Relaxed structures from a DFT study of cyclo[CCH(O)CHCHCHCH] adsorbed on Rh(211)

They can include metastable forms and reference structures, such as a clean host or a free molecule. Learned potentials proposed many of the starting structures, and made any amorphous part.

A slab (C6H5ORh72), relaxed in rev-vdW-DF2 with the first 36 atoms held:
84
Lattice="10.4379 0 0 -2.0876 10.227 0 0 0 25" pbc="T T F"
Rh 9.394 0.852 6
Rh 7.307 2.557 6
Rh 5.219 4.261 6
Rh 3.131 5.966 6
Rh 1.044 7.67 6
Rh -1.044 9.375 6
Rh 3.479 0 6.778
Rh 1.392 1.704 6.778
Rh -0.696 3.409 6.778
Rh 7.654 5.114 6.778
Rh 5.567 6.818 6.778
Rh 3.479 8.523 6.778
Rh 5.915 0.852 7.556
Rh 3.827 2.557 7.556
Rh 1.74 4.261 7.556
Rh -0.348 5.966 7.556
Rh 8.002 7.67 7.556
Rh 5.915 9.375 7.556
Rh 0 0 8.334
Rh 8.35 1.704 8.334
Rh 6.263 3.409 8.334
Rh 4.175 5.114 8.334
Rh 2.088 6.818 8.334
Rh 0 8.523 8.334
Rh 2.436 0.852 9.112
Rh 0.348 2.557 9.112
Rh 8.698 4.261 9.112
Rh 6.611 5.966 9.112
Rh 4.523 7.67 9.112
Rh 2.436 9.375 9.112
Rh 6.959 0 9.89
Rh 4.871 1.704 9.89
Rh 2.783 3.409 9.89
Rh 0.696 5.114 9.89
Rh -1.392 6.818 9.89
Rh 6.959 8.523 9.89
Rh 5.215 4.253 10.637
Rh 3.125 5.956 10.641
Rh 1.039 7.669 10.644
Rh -1.044 9.363 10.646
Rh 9.374 0.842 10.675
Rh 7.295 2.538 10.667
Rh 1.373 1.682 11.395
Rh 9.705 3.393 11.434
Rh 7.63 5.082 11.433
Rh 5.561 6.783 11.43
Rh 3.467 8.498 11.397
Rh 1.376 10.206 11.401
Rh 5.902 0.84 12.169
Rh 3.821 2.553 12.166
Rh 1.74 4.268 12.157
Rh -0.341 5.979 12.164
Rh 7.988 7.636 12.185
Rh 5.923 9.362 12.17
Rh 4.144 5.105 12.964
Rh 2.093 6.826 13.017
Rh -0.008 8.51 13.04
Rh 8.353 10.207 13.017
Rh 8.4 1.722 13.094
Rh 6.29 3.389 13.057
Rh 2.42 0.823 13.703
Rh 0.401 2.539 13.692
Rh 4.516 7.684 13.705
Rh 2.423 9.356 13.705
Rh 8.781 4.282 13.802
Rh 6.537 5.94 13.882
Rh 4.827 1.705 14.426
Rh 2.747 3.357 14.406
Rh 0.762 5.101 14.399
Rh 9.041 6.819 14.433
Rh 6.929 8.505 14.41
Rh 4.778 10.138 14.441
C 6.138 3.145 15.096
O 7.974 1.475 15.165
C 5.758 4.508 15.486
H 4.693 4.732 15.635
C 7.394 2.625 15.784
C 8.48 3.689 15.82
C 8.113 5.055 16.041
C 6.718 5.445 15.983
H 9.421 3.34 16.262
H 8.816 5.71 16.578
H 6.39 6.308 16.568
H 7.132 2.321 16.825

A slab (C6H5ORh72), relaxed in rev-vdW-DF2 with the first 36 atoms held:
84
Lattice="10.4379 0 0 -2.0876 10.227 0 0 0 25" pbc="T T F"
Rh 9.394 0.852 6
Rh 7.307 2.557 6
Rh 5.219 4.261 6
Rh 3.131 5.966 6
Rh 1.044 7.67 6
Rh -1.044 9.375 6
Rh 3.479 0 6.778
Rh 1.392 1.704 6.778
Rh -0.696 3.409 6.778
Rh 7.654 5.114 6.778
Rh 5.567 6.818 6.778
Rh 3.479 8.523 6.778
Rh 5.915 0.852 7.556
Rh 3.827 2.557 7.556
Rh 1.74 4.261 7.556
Rh -0.348 5.966 7.556
Rh 8.002 7.67 7.556
Rh 5.915 9.375 7.556
Rh 0 0 8.334
Rh 8.35 1.704 8.334
Rh 6.263 3.409 8.334
Rh 4.175 5.114 8.334
Rh 2.088 6.818 8.334
Rh 0 8.523 8.334
Rh 2.436 0.852 9.112
Rh 0.348 2.557 9.112
Rh 8.698 4.261 9.112
Rh 6.611 5.966 9.112
Rh 4.523 7.67 9.112
Rh 2.436 9.375 9.112
Rh 6.959 0 9.89
Rh 4.871 1.704 9.89
Rh 2.783 3.409 9.89
Rh 0.696 5.114 9.89
Rh -1.392 6.818 9.89
Rh 6.959 8.523 9.89
Rh 1.044 7.664 10.64
Rh -1.041 9.373 10.635
Rh 9.369 0.841 10.682
Rh 7.302 2.54 10.665
Rh 5.203 4.259 10.663
Rh 3.122 5.94 10.679
Rh 1.367 1.68 11.401
Rh 9.714 3.383 11.424
Rh 7.643 5.097 11.384
Rh 5.535 6.788 11.398
Rh 3.459 8.49 11.39
Rh 1.374 10.211 11.4
Rh 5.901 0.846 12.164
Rh 3.828 2.572 12.17
Rh 1.759 4.249 12.198
Rh -0.339 5.964 12.16
Rh 8.012 7.67 12.156
Rh 5.908 9.36 12.174
Rh 2.098 6.796 13.038
Rh 0 8.501 13.027
Rh -2.083 10.207 13.013
Rh 8.369 1.696 13.137
Rh 6.274 3.385 13.056
Rh 4.213 5.063 13.321
Rh 2.382 0.801 13.697
Rh 0.354 2.535 13.71
Rh 6.617 6.029 13.688
Rh 4.511 7.684 13.687
Rh 2.406 9.326 13.683
Rh 8.698 4.275 13.795
Rh 4.783 1.564 14.408
Rh 0.663 5.07 14.413
Rh -1.382 6.824 14.413
Rh 6.957 8.504 14.408
Rh 4.779 10.133 14.437
Rh 2.703 3.3 14.469
C 7.086 3.809 14.931
O 7.821 1.51 15.286
C 6.282 4.957 15.402
C 4.822 4.655 15.493
C 7.087 2.612 15.838
C 4.552 3.28 15.982
H 4.227 5.421 16.005
C 5.611 2.283 16.138
H 6.681 5.544 16.251
H 3.715 3.183 16.694
H 7.607 2.869 16.789
H 5.466 1.552 16.945

A slab (C6H5ORh72), relaxed in rev-vdW-DF2 with the first 36 atoms held:
84
Lattice="10.4379 0 0 -2.0876 10.227 0 0 0 25" pbc="T T F"
Rh 9.394 0.852 6
Rh 7.307 2.557 6
Rh 5.219 4.261 6
Rh 3.131 5.966 6
Rh 1.044 7.67 6
Rh -1.044 9.375 6
Rh 3.479 0 6.778
Rh 1.392 1.704 6.778
Rh -0.696 3.409 6.778
Rh 7.654 5.114 6.778
Rh 5.567 6.818 6.778
Rh 3.479 8.523 6.778
Rh 5.915 0.852 7.556
Rh 3.827 2.557 7.556
Rh 1.74 4.261 7.556
Rh -0.348 5.966 7.556
Rh 8.002 7.67 7.556
Rh 5.915 9.375 7.556
Rh 0 0 8.334
Rh 8.35 1.704 8.334
Rh 6.263 3.409 8.334
Rh 4.175 5.114 8.334
Rh 2.088 6.818 8.334
Rh 0 8.523 8.334
Rh 2.436 0.852 9.112
Rh 0.348 2.557 9.112
Rh 8.698 4.261 9.112
Rh 6.611 5.966 9.112
Rh 4.523 7.67 9.112
Rh 2.436 9.375 9.112
Rh 6.959 0 9.89
Rh 4.871 1.704 9.89
Rh 2.783 3.409 9.89
Rh 0.696 5.114 9.89
Rh -1.392 6.818 9.89
Rh 6.959 8.523 9.89
Rh 9.382 0.845 10.649
Rh 7.297 2.544 10.645
Rh 5.212 4.254 10.638
Rh 3.124 5.963 10.646
Rh 1.042 7.662 10.645
Rh -1.052 9.365 10.644
Rh 1.355 1.694 11.434
Rh 7.648 5.083 11.422
Rh 5.551 6.801 11.401
Rh 3.462 8.501 11.404
Rh 1.373 10.209 11.398
Rh 9.717 3.373 11.451
Rh 5.916 0.837 12.195
Rh 3.825 2.564 12.161
Rh 1.723 4.246 12.177
Rh -0.356 5.946 12.172
Rh 7.998 7.684 12.175
Rh 5.908 9.373 12.18
Rh 6.224 3.421 12.964
Rh 4.169 5.107 13.028
Rh 2.084 6.813 13.041
Rh 0.005 8.516 13.024
Rh -2.067 10.212 12.979
Rh 8.344 1.694 13.088
Rh 2.443 0.834 13.688
Rh 6.599 5.998 13.689
Rh 4.503 7.638 13.697
Rh 2.42 9.349 13.705
Rh 0.342 2.49 13.946
Rh 8.655 4.252 13.872
Rh 4.799 1.661 14.406
Rh 2.804 3.362 14.404
Rh 0.712 5.138 14.401
Rh 9.018 6.817 14.401
Rh 7.025 8.49 14.445
Rh 6.866 0.051 14.505
C 7.906 1.701 15.106
C 7.766 3.113 15.493
C -0.183 1.575 15.841
H 6.789 3.535 15.751
O 6.515 9.807 15.856
C 8.87 0.976 16.011
C -0.202 3.006 16.012
C 8.963 3.748 15.973
H 0.662 1.01 16.25
H 0.625 3.486 16.549
H 8.885 4.648 16.589
H 8.585 1.175 17.071

A slab (C6H5ORh72), relaxed in rev-vdW-DF2 with the first 36 atoms held:
84
Lattice="10.4379 0 0 -2.0876 10.227 0 0 0 25" pbc="T T F"
Rh 9.394 0.852 6
Rh 7.307 2.557 6
Rh 5.219 4.261 6
Rh 3.131 5.966 6
Rh 1.044 7.67 6
Rh -1.044 9.375 6
Rh 3.479 0 6.778
Rh 1.392 1.704 6.778
Rh -0.696 3.409 6.778
Rh 7.654 5.114 6.778
Rh 5.567 6.818 6.778
Rh 3.479 8.523 6.778
Rh 5.915 0.852 7.556
Rh 3.827 2.557 7.556
Rh 1.74 4.261 7.556
Rh -0.348 5.966 7.556
Rh 8.002 7.67 7.556
Rh 5.915 9.375 7.556
Rh 0 0 8.334
Rh 8.35 1.704 8.334
Rh 6.263 3.409 8.334
Rh 4.175 5.114 8.334
Rh 2.088 6.818 8.334
Rh 0 8.523 8.334
Rh 2.436 0.852 9.112
Rh 0.348 2.557 9.112
Rh 8.698 4.261 9.112
Rh 6.611 5.966 9.112
Rh 4.523 7.67 9.112
Rh 2.436 9.375 9.112
Rh 6.959 0 9.89
Rh 4.871 1.704 9.89
Rh 2.783 3.409 9.89
Rh 0.696 5.114 9.89
Rh -1.392 6.818 9.89
Rh 6.959 8.523 9.89
Rh 9.395 0.857 10.633
Rh 7.303 2.548 10.648
Rh 1.035 7.656 10.649
Rh -1.052 9.361 10.649
Rh 5.207 4.244 10.667
Rh 3.125 5.948 10.666
Rh 1.373 1.682 11.4
Rh 9.724 3.391 11.398
Rh 7.637 5.09 11.393
Rh 5.546 6.795 11.4
Rh 3.46 8.498 11.401
Rh 1.382 10.193 11.418
Rh 5.888 0.819 12.187
Rh 3.822 2.562 12.187
Rh 1.726 4.26 12.187
Rh -0.327 5.958 12.19
Rh 8.001 7.668 12.174
Rh 5.92 9.385 12.155
Rh 8.339 1.693 13.033
Rh 6.273 3.399 13.031
Rh -0.012 8.516 13.001
Rh 8.336 10.214 13.021
Rh 4.187 5.073 13.145
Rh 2.112 6.775 13.088
Rh 2.407 0.835 13.695
Rh 0.308 2.514 13.688
Rh 8.689 4.241 13.698
Rh 6.64 5.957 13.688
Rh 4.531 7.706 13.732
Rh 2.392 9.371 13.781
Rh 4.85 1.674 14.412
Rh 9 6.79 14.412
Rh 6.927 8.493 14.41
Rh 4.855 10.219 14.416
Rh 2.681 3.303 14.452
Rh 0.616 5.111 14.504
C 3.275 6.742 14.932
C 3.852 5.45 15.332
O 1.753 8.587 15.515
H 4.921 5.441 15.6
C 2.288 7.358 15.905
C 3.027 4.529 16.116
C 1.222 6.282 16.198
C 1.669 4.944 16.446
H 3.543 3.849 16.808
H 0.359 6.654 16.765
H 2.831 7.525 16.872
H 1.094 4.295 17.113

A slab (C6H5ORh72), relaxed in rev-vdW-DF2 with the first 36 atoms held:
84
Lattice="10.4379 0 0 -2.0876 10.227 0 0 0 25" pbc="T T F"
Rh 9.394 0.852 6
Rh 7.307 2.557 6
Rh 5.219 4.261 6
Rh 3.131 5.966 6
Rh 1.044 7.67 6
Rh -1.044 9.375 6
Rh 3.479 0 6.778
Rh 1.392 1.704 6.778
Rh -0.696 3.409 6.778
Rh 7.654 5.114 6.778
Rh 5.567 6.818 6.778
Rh 3.479 8.523 6.778
Rh 5.915 0.852 7.556
Rh 3.827 2.557 7.556
Rh 1.74 4.261 7.556
Rh -0.348 5.966 7.556
Rh 8.002 7.67 7.556
Rh 5.915 9.375 7.556
Rh 0 0 8.334
Rh 8.35 1.704 8.334
Rh 6.263 3.409 8.334
Rh 4.175 5.114 8.334
Rh 2.088 6.818 8.334
Rh 0 8.523 8.334
Rh 2.436 0.852 9.112
Rh 0.348 2.557 9.112
Rh 8.698 4.261 9.112
Rh 6.611 5.966 9.112
Rh 4.523 7.67 9.112
Rh 2.436 9.375 9.112
Rh 6.959 0 9.89
Rh 4.871 1.704 9.89
Rh 2.783 3.409 9.89
Rh 0.696 5.114 9.89
Rh -1.392 6.818 9.89
Rh 6.959 8.523 9.89
Rh 9.389 0.844 10.637
Rh 7.299 2.547 10.641
Rh 5.214 4.26 10.645
Rh 3.131 5.955 10.647
Rh 1.023 7.661 10.675
Rh -1.055 9.356 10.666
Rh 1.367 1.674 11.431
Rh 9.735 3.375 11.429
Rh 7.642 5.09 11.397
Rh 5.551 6.797 11.401
Rh 3.461 8.5 11.395
Rh 1.355 10.211 11.433
Rh 5.915 0.859 12.157
Rh 3.834 2.571 12.164
Rh 1.726 4.228 12.186
Rh -0.34 5.954 12.17
Rh 7.99 7.659 12.169
Rh 5.908 9.372 12.166
Rh 8.318 1.697 12.963
Rh 6.268 3.418 13.018
Rh 4.167 5.101 13.042
Rh 2.09 6.799 13.017
Rh 0.05 8.541 13.095
Rh -2.061 10.209 13.055
Rh 8.691 4.279 13.705
Rh 6.599 5.948 13.706
Rh 4.507 7.641 13.703
Rh 2.488 9.357 13.692
Rh 2.518 0.873 13.794
Rh 0.273 2.534 13.878
Rh 4.936 1.693 14.4
Rh 2.774 3.405 14.436
Rh 0.666 5.098 14.41
Rh 8.956 6.734 14.442
Rh 6.915 8.525 14.427
Rh 4.834 10.176 14.406
C 8.222 9.972 15.094
O -0.378 8.305 15.166
C 9.925 1.106 15.482
H 8.859 1.327 15.629
C 2.212 0.299 15.815
C -0.958 9.456 15.783
C 1.838 1.664 16.043
C 0.442 2.048 15.983
H 1.066 10.181 16.26
H 2.536 2.318 16.59
H 0.107 2.911 16.563
H -1.218 9.155 16.824
